Relaxed structures from a DFT study of SiClCH3 adsorbed on Co/Si-terminated CoSi(100)

They can include metastable forms and reference structures, such as a clean host or a free molecule. Learned potentials proposed many of the starting structures, and made any amorphous part.

A slab (CClCo48H3Si49), relaxed in rev-vdW-DF2 with the first 48 atoms held:
102
Lattice="12.4992 0 0 -3.1248 9.3744 0 0 0 25" pbc="T T F"
Co 0 2.219 6
Co 6.25 2.219 6
Co 3.125 5.344 6
Co 9.374 5.344 6
Co 0 8.469 6
Co 6.25 8.469 6
Si 0.983 0 6.055
Si 7.232 0 6.055
Si 4.107 3.125 6.055
Si 10.357 3.125 6.055
Si 0.983 6.25 6.055
Si 7.232 6.25 6.055
Si 4.687 0.58 6.874
Si 10.937 0.58 6.874
Co 2.468 1.562 6.929
Co 8.718 1.562 6.929
Si 1.562 3.704 6.874
Si 7.812 3.704 6.874
Co -0.657 4.687 6.929
Co 5.593 4.687 6.929
Si -1.562 6.829 6.874
Si 4.687 6.829 6.874
Co 2.468 7.812 6.929
Co 8.718 7.812 6.929
Co 4.687 2.468 8.21
Co 10.937 2.468 8.21
Co 1.562 5.593 8.21
Co 7.812 5.593 8.21
Co -1.562 8.718 8.21
Co 4.687 8.718 8.21
Si 0.58 1.562 8.264
Si 6.829 1.562 8.264
Si 3.704 4.687 8.264
Si 9.954 4.687 8.264
Si 0.58 7.812 8.264
Si 6.829 7.812 8.264
Co 5.344 0 9.139
Co 11.594 0 9.139
Si 3.125 0.983 9.084
Si 9.374 0.983 9.084
Co 2.219 3.125 9.139
Co 8.469 3.125 9.139
Si 0 4.107 9.084
Si 6.25 4.107 9.084
Co -0.906 6.25 9.139
Co 5.344 6.25 9.139
Si 3.125 7.232 9.084
Si 9.374 7.232 9.084
Co 0.011 2.232 10.431
Co 6.261 2.209 10.427
Co 3.138 5.34 10.421
Co 9.389 5.337 10.428
Co 0.007 8.464 10.429
Co 6.255 8.466 10.42
Si 0.981 0.009 10.485
Si 4.106 3.121 10.494
Si 10.36 3.129 10.499
Si 7.228 6.242 10.484
Si 0.987 6.251 10.49
Si 4.111 9.372 10.498
Si 4.691 0.566 11.304
Si 10.951 0.568 11.308
Co 2.476 1.536 11.318
Co 8.747 1.522 11.329
Si 1.574 3.71 11.302
Si 7.822 3.672 11.303
Co 5.607 4.654 11.309
Si -1.553 6.825 11.309
Si 4.696 6.818 11.301
Co 2.498 7.785 11.304
Co 8.723 7.799 11.292
Co -0.648 4.695 11.351
Co 4.73 2.483 12.609
Co 10.967 2.479 12.619
Co 1.614 5.62 12.613
Co 7.834 5.577 12.595
Co -1.486 8.735 12.64
Co 4.748 8.736 12.624
Si 6.854 1.535 12.844
Si 0.585 1.61 12.8
Si 9.985 4.638 12.844
Si 0.63 7.773 12.81
Si 6.861 7.803 12.849
Si 3.738 4.67 12.852
Co 8.465 3.048 13.419
Co 2.202 3.09 13.406
Co 5.344 6.196 13.395
Si 9.359 7.111 13.376
Co 2.207 9.314 13.406
Si 3.219 0.943 13.484
Si 9.51 0.92 13.508
Si 0.092 4.102 13.504
Si 6.334 4.05 13.472
Co -0.965 6.222 13.513
Si 3.227 7.195 13.474
Co 8.559 9.269 13.466
Si -2.135 8.992 14.842
Cl -1.158 7.093 15.709
H 1 1.736 16.142
C 1.313 0.703 16.354
H 2.368 0.691 16.66
H 0.7 0.305 17.178

A slab (CClCo48H3Si49), relaxed in rev-vdW-DF2 with the first 48 atoms held:
102
Lattice="12.4992 0 0 -3.1248 9.3744 0 0 0 25" pbc="T T F"
Co 0 2.219 6
Co 6.25 2.219 6
Co 3.125 5.344 6
Co 9.374 5.344 6
Co 0 8.469 6
Co 6.25 8.469 6
Si 0.983 0 6.055
Si 7.232 0 6.055
Si 4.107 3.125 6.055
Si 10.357 3.125 6.055
Si 0.983 6.25 6.055
Si 7.232 6.25 6.055
Si 4.687 0.58 6.874
Si 10.937 0.58 6.874
Co 2.468 1.562 6.929
Co 8.718 1.562 6.929
Si 1.562 3.704 6.874
Si 7.812 3.704 6.874
Co -0.657 4.687 6.929
Co 5.593 4.687 6.929
Si -1.562 6.829 6.874
Si 4.687 6.829 6.874
Co 2.468 7.812 6.929
Co 8.718 7.812 6.929
Co 4.687 2.468 8.21
Co 10.937 2.468 8.21
Co 1.562 5.593 8.21
Co 7.812 5.593 8.21
Co -1.562 8.718 8.21
Co 4.687 8.718 8.21
Si 0.58 1.562 8.264
Si 6.829 1.562 8.264
Si 3.704 4.687 8.264
Si 9.954 4.687 8.264
Si 0.58 7.812 8.264
Si 6.829 7.812 8.264
Co 5.344 0 9.139
Co 11.594 0 9.139
Si 3.125 0.983 9.084
Si 9.374 0.983 9.084
Co 2.219 3.125 9.139
Co 8.469 3.125 9.139
Si 0 4.107 9.084
Si 6.25 4.107 9.084
Co -0.906 6.25 9.139
Co 5.344 6.25 9.139
Si 3.125 7.232 9.084
Si 9.374 7.232 9.084
Co 0.016 2.214 10.43
Co 6.263 2.217 10.434
Co 3.132 5.346 10.435
Co 9.384 5.339 10.422
Co 0.015 8.469 10.42
Co 6.256 8.46 10.425
Si 4.111 3.138 10.476
Si 10.364 3.124 10.49
Si 7.228 6.249 10.493
Si 0.985 6.252 10.499
Si -2.144 9.37 10.487
Si 4.112 9.367 10.491
Si 4.71 0.586 11.284
Si 10.943 0.565 11.303
Co 8.755 1.533 11.297
Co 2.49 1.553 11.307
Si 1.582 3.686 11.335
Si 7.822 3.701 11.302
Co -0.631 4.653 11.311
Co 5.61 4.663 11.318
Si -1.555 6.802 11.3
Si 4.678 6.823 11.316
Co 2.467 7.819 11.339
Co 8.729 7.782 11.313
Co 4.765 2.492 12.639
Co 10.992 2.492 12.613
Co 1.607 5.609 12.625
Co 7.856 5.619 12.61
Co -1.54 8.7 12.596
Co 4.712 8.732 12.623
Si 0.594 1.538 12.829
Si 6.918 1.528 12.785
Si 3.716 4.682 12.811
Si 9.984 4.674 12.843
Si 6.844 7.793 12.839
Si 0.634 7.76 12.88
Si 3.141 0.816 13.356
Co 8.468 3.076 13.396
Co -0.906 6.181 13.406
Co 5.307 6.204 13.421
Co 8.454 9.316 13.407
Co 5.297 0.044 13.486
Si 9.471 0.952 13.48
Co 2.261 2.977 13.493
Si 0.109 4.062 13.473
Si 6.349 4.088 13.488
Si 3.184 7.24 13.536
Si 9.461 7.174 13.477
Si 5.012 1.869 14.835
Cl 3.117 2.734 15.731
H 7.156 1.856 16.089
C 6.126 2.154 16.334
H 6.111 3.203 16.66
H 5.751 1.521 17.153

A slab (CClCo48H3Si49), relaxed in rev-vdW-DF2 with the first 48 atoms held:
102
Lattice="12.4992 0 0 -3.1248 9.3744 0 0 0 25" pbc="T T F"
Co 0 2.219 6
Co 6.25 2.219 6
Co 3.125 5.344 6
Co 9.374 5.344 6
Co 0 8.469 6
Co 6.25 8.469 6
Si 0.983 0 6.055
Si 7.232 0 6.055
Si 4.107 3.125 6.055
Si 10.357 3.125 6.055
Si 0.983 6.25 6.055
Si 7.232 6.25 6.055
Si 4.687 0.58 6.874
Si 10.937 0.58 6.874
Co 2.468 1.562 6.929
Co 8.718 1.562 6.929
Si 1.562 3.704 6.874
Si 7.812 3.704 6.874
Co -0.657 4.687 6.929
Co 5.593 4.687 6.929
Si -1.562 6.829 6.874
Si 4.687 6.829 6.874
Co 2.468 7.812 6.929
Co 8.718 7.812 6.929
Co 4.687 2.468 8.21
Co 10.937 2.468 8.21
Co 1.562 5.593 8.21
Co 7.812 5.593 8.21
Co -1.562 8.718 8.21
Co 4.687 8.718 8.21
Si 0.58 1.562 8.264
Si 6.829 1.562 8.264
Si 3.704 4.687 8.264
Si 9.954 4.687 8.264
Si 0.58 7.812 8.264
Si 6.829 7.812 8.264
Co 5.344 0 9.139
Co 11.594 0 9.139
Si 3.125 0.983 9.084
Si 9.374 0.983 9.084
Co 2.219 3.125 9.139
Co 8.469 3.125 9.139
Si 0 4.107 9.084
Si 6.25 4.107 9.084
Co -0.906 6.25 9.139
Co 5.344 6.25 9.139
Si 3.125 7.232 9.084
Si 9.374 7.232 9.084
Co 0.01 2.232 10.427
Co 6.259 2.214 10.426
Co 3.149 5.33 10.413
Co 9.389 5.343 10.426
Co 0.014 8.476 10.407
Co 6.263 8.467 10.425
Si 0.981 0.012 10.479
Si 7.231 0.002 10.496
Si 4.111 3.104 10.504
Si 10.355 3.137 10.506
Si 0.993 6.24 10.466
Si 7.235 6.241 10.497
Si 4.695 0.547 11.346
Si 10.938 0.578 11.302
Co 2.475 1.545 11.331
Co 8.725 1.534 11.319
Si 1.569 3.701 11.302
Si 7.818 3.689 11.309
Co 5.616 4.647 11.314
Co -0.653 4.7 11.345
Si -1.563 6.821 11.319
Si 4.703 6.806 11.304
Co 2.508 7.773 11.28
Co 8.726 7.789 11.304
Co 4.704 2.432 12.624
Co 10.976 2.5 12.617
Co 1.633 5.623 12.569
Co 7.875 5.608 12.619
Co -1.526 8.745 12.561
Co 4.738 8.723 12.606
Si 0.608 7.794 12.683
Si 0.595 1.567 12.838
Si 3.749 4.656 12.847
Si 6.864 7.793 12.841
Si 6.838 1.501 12.895
Si 10.008 4.688 12.907
Co 2.181 3.132 13.41
Co 8.457 3.069 13.406
Co 5.358 6.18 13.406
Co 8.463 9.33 13.405
Si 9.469 0.945 13.472
Si 6.341 4.042 13.472
Si 0.094 4.113 13.487
Co -0.864 6.245 13.515
Si 3.246 7.146 13.491
Si 9.468 7.223 13.463
Co 2.257 9.169 13.484
Si 3.078 1.014 13.621
Si 1.001 9.03 15.28
Cl -0.197 7.192 15.676
C 4.327 0.292 17.036
H 4.809 1.28 16.99
H 3.357 0.383 17.543
H 1.846 8.986 17.614

A slab (CClCo48H3Si49), relaxed in rev-vdW-DF2 with the first 48 atoms held:
102
Lattice="12.4992 0 0 -3.1248 9.3744 0 0 0 25" pbc="T T F"
Co 0 2.219 6
Co 6.25 2.219 6
Co 3.125 5.344 6
Co 9.374 5.344 6
Co 0 8.469 6
Co 6.25 8.469 6
Si 0.983 0 6.055
Si 7.232 0 6.055
Si 4.107 3.125 6.055
Si 10.357 3.125 6.055
Si 0.983 6.25 6.055
Si 7.232 6.25 6.055
Si 4.687 0.58 6.874
Si 10.937 0.58 6.874
Co 2.468 1.562 6.929
Co 8.718 1.562 6.929
Si 1.562 3.704 6.874
Si 7.812 3.704 6.874
Co -0.657 4.687 6.929
Co 5.593 4.687 6.929
Si -1.562 6.829 6.874
Si 4.687 6.829 6.874
Co 2.468 7.812 6.929
Co 8.718 7.812 6.929
Co 4.687 2.468 8.21
Co 10.937 2.468 8.21
Co 1.562 5.593 8.21
Co 7.812 5.593 8.21
Co -1.562 8.718 8.21
Co 4.687 8.718 8.21
Si 0.58 1.562 8.264
Si 6.829 1.562 8.264
Si 3.704 4.687 8.264
Si 9.954 4.687 8.264
Si 0.58 7.812 8.264
Si 6.829 7.812 8.264
Co 5.344 0 9.139
Co 11.594 0 9.139
Si 3.125 0.983 9.084
Si 9.374 0.983 9.084
Co 2.219 3.125 9.139
Co 8.469 3.125 9.139
Si 0 4.107 9.084
Si 6.25 4.107 9.084
Co -0.906 6.25 9.139
Co 5.344 6.25 9.139
Si 3.125 7.232 9.084
Si 9.374 7.232 9.084
Co 0.014 2.217 10.434
Co 6.266 2.214 10.43
Co 3.134 5.339 10.422
Co 9.382 5.346 10.435
Co 0.007 8.46 10.425
Co 6.264 8.469 10.42
Si 4.114 3.124 10.49
Si 10.36 3.138 10.476
Si 0.979 6.249 10.493
Si 7.235 6.252 10.499
Si -2.138 9.367 10.49
Si 4.106 9.37 10.487
Si 4.694 0.565 11.303
Si 10.96 0.586 11.284
Co 2.506 1.533 11.297
Co 8.739 1.553 11.307
Si 1.572 3.701 11.302
Si 7.832 3.686 11.335
Co -0.64 4.663 11.318
Co 5.618 4.652 11.311
Si -1.572 6.823 11.316
Si 4.694 6.802 11.3
Co 2.48 7.782 11.313
Co 8.716 7.818 11.339
Co 4.742 2.492 12.613
Co 11.015 2.492 12.639
Co 1.606 5.618 12.61
Co 7.856 5.609 12.625
Co -1.538 8.732 12.623
Co 4.709 8.7 12.595
Si 0.669 1.528 12.785
Si 6.844 1.538 12.829
Si 3.734 4.673 12.843
Si 9.965 4.681 12.811
Si 0.594 7.793 12.839
Si 6.884 7.759 12.88
Si 9.39 0.815 13.356
Co 2.218 3.076 13.396
Co -0.942 6.204 13.421
Co 5.344 6.181 13.406
Co 2.204 9.316 13.407
Co 11.547 0.043 13.485
Si 3.221 0.952 13.48
Co 8.511 2.977 13.494
Si 0.099 4.088 13.489
Si 6.358 4.061 13.473
Si 3.212 7.174 13.477
Si 9.433 7.239 13.535
Si 11.262 1.867 14.836
Cl 9.368 2.733 15.732
H 0.909 1.855 16.085
C -0.122 2.145 16.334
H -0.142 3.191 16.671
H -0.492 1.502 17.148

A slab (CClCo48H3Si49), relaxed in rev-vdW-DF2 with the first 48 atoms held:
102
Lattice="12.4992 0 0 -3.1248 9.3744 0 0 0 25" pbc="T T F"
Co 0 2.219 6
Co 6.25 2.219 6
Co 3.125 5.344 6
Co 9.374 5.344 6
Co 0 8.469 6
Co 6.25 8.469 6
Si 0.983 0 6.055
Si 7.232 0 6.055
Si 4.107 3.125 6.055
Si 10.357 3.125 6.055
Si 0.983 6.25 6.055
Si 7.232 6.25 6.055
Si 4.687 0.58 6.874
Si 10.937 0.58 6.874
Co 2.468 1.562 6.929
Co 8.718 1.562 6.929
Si 1.562 3.704 6.874
Si 7.812 3.704 6.874
Co -0.657 4.687 6.929
Co 5.593 4.687 6.929
Si -1.562 6.829 6.874
Si 4.687 6.829 6.874
Co 2.468 7.812 6.929
Co 8.718 7.812 6.929
Co 4.687 2.468 8.21
Co 10.937 2.468 8.21
Co 1.562 5.593 8.21
Co 7.812 5.593 8.21
Co -1.562 8.718 8.21
Co 4.687 8.718 8.21
Si 0.58 1.562 8.264
Si 6.829 1.562 8.264
Si 3.704 4.687 8.264
Si 9.954 4.687 8.264
Si 0.58 7.812 8.264
Si 6.829 7.812 8.264
Co 5.344 0 9.139
Co 11.594 0 9.139
Si 3.125 0.983 9.084
Si 9.374 0.983 9.084
Co 2.219 3.125 9.139
Co 8.469 3.125 9.139
Si 0 4.107 9.084
Si 6.25 4.107 9.084
Co -0.906 6.25 9.139
Co 5.344 6.25 9.139
Si 3.125 7.232 9.084
Si 9.374 7.232 9.084
Co 0.013 2.222 10.428
Co 6.266 2.219 10.427
Co 3.131 5.339 10.423
Co 9.388 5.343 10.424
Co 0.013 8.464 10.423
Co 6.259 8.469 10.422
Si 0.99 0 10.486
Si 7.23 0.001 10.495
Si 4.111 3.126 10.493
Si 10.36 3.136 10.481
Si 0.979 6.241 10.5
Si 7.232 6.252 10.487
Si 4.702 0.571 11.302
Si 10.945 0.555 11.282
Co 2.507 1.538 11.298
Co 8.725 1.554 11.327
Si 1.56 3.696 11.321
Si 7.827 3.693 11.325
Co 5.613 4.658 11.308
Si -1.556 6.832 11.297
Si 4.69 6.809 11.302
Co 2.479 7.781 11.312
Co 8.729 7.799 11.304
Co -0.629 4.653 11.36
Co 10.983 2.414 12.598
Co 4.755 2.497 12.615
Co 1.612 5.618 12.622
Co 7.854 5.628 12.6
Co 4.716 8.712 12.603
Co -1.518 8.752 12.611
Si 9.972 4.708 12.75
Si 0.651 1.546 12.778
Si 3.734 4.673 12.838
Si 0.608 7.806 12.848
Si 6.873 1.554 12.867
Si 6.876 7.784 12.87
Si 9.418 0.857 13.424
Co 2.228 3.068 13.406
Co 5.343 6.191 13.408
Co -0.947 6.252 13.401
Co 2.221 9.327 13.399
Co 8.449 9.369 13.425
Si 3.235 0.954 13.47
Co 8.516 3.048 13.487
Si 6.361 4.081 13.467
Si 3.214 7.181 13.475
Si 9.445 7.23 13.477
Si 0.123 4.173 13.651
Si 11.265 2.578 14.812
Cl 9.389 3.292 15.73
H 0.558 1.335 16.008
C -0.45 1.683 16.273
H 11.44 0.823 16.587
H -0.381 2.391 17.114
